Relaxed crystal structures

MgHf3S6 (C2/m), relaxed in r2SCAN+rVV10:
{"group": "C2/m", "cell": {"a": 6.355, "b": 10.75, "c": 6.204, "beta": 109.87}, "sites": [["Hf", "2b", 0, 0.5, 0], ["Mg", "2c", 0, 0, 0.5], ["Hf", "4h", 0, 0.6687, 0.5], ["S", "4i", 0.2526, 0, 0.2509], ["S", "8j", 0.2493, 0.3341, 0.2474]]}

CaZr3S6 (C2/m), relaxed in r2SCAN+rVV10:
{"group": "C2/m", "cell": {"a": 6.286, "b": 10.888, "c": 6.943, "beta": 107.5}, "sites": [["Ca", "2b", 0, 0.5, 0], ["Zr", "2c", 0, 0, 0.5], ["Zr", "4h", 0, 0.6673, 0.5], ["S", "4i", 0.2543, 0, 0.271], ["S", "8j", 0.2584, 0.3318, 0.27]]}

YZr3S6 (C2/m), relaxed in r2SCAN+rVV10:
{"group": "C2/m", "cell": {"a": 6.282, "b": 10.876, "c": 6.696, "beta": 108.06}, "sites": [["Y", "2b", 0, 0.5, 0], ["Zr", "2c", 0, 0, 0.5], ["Zr", "4h", 0, 0.6704, 0.5], ["S", "4i", 0.2505, 0, 0.2626], ["S", "8j", 0.2551, 0.3306, 0.2569]]}

CaHf3S6 (R-3), relaxed in r2SCAN+rVV10:
{"group": "R-3", "cell": {"a": 6.2, "c": 20.553}, "sites": [["Ca", "3a", 0, 0, 0], ["Hf", "3b", 0, 0, 0.5], ["Hf", "6c", 0, 0, 0.1702], ["S", "18f", 0.3297, -0.0027, 0.0932]]}

MgHf3S6 (R-3), relaxed in r2SCAN+rVV10:
{"group": "R-3", "cell": {"a": 6.171, "c": 18.654}, "sites": [["Mg", "3a", 0, 0, 0], ["Hf", "3b", 0, 0, 0.5], ["Hf", "6c", 0, 0, 0.172], ["S", "18f", 0.3264, -0.0042, 0.0852]]}
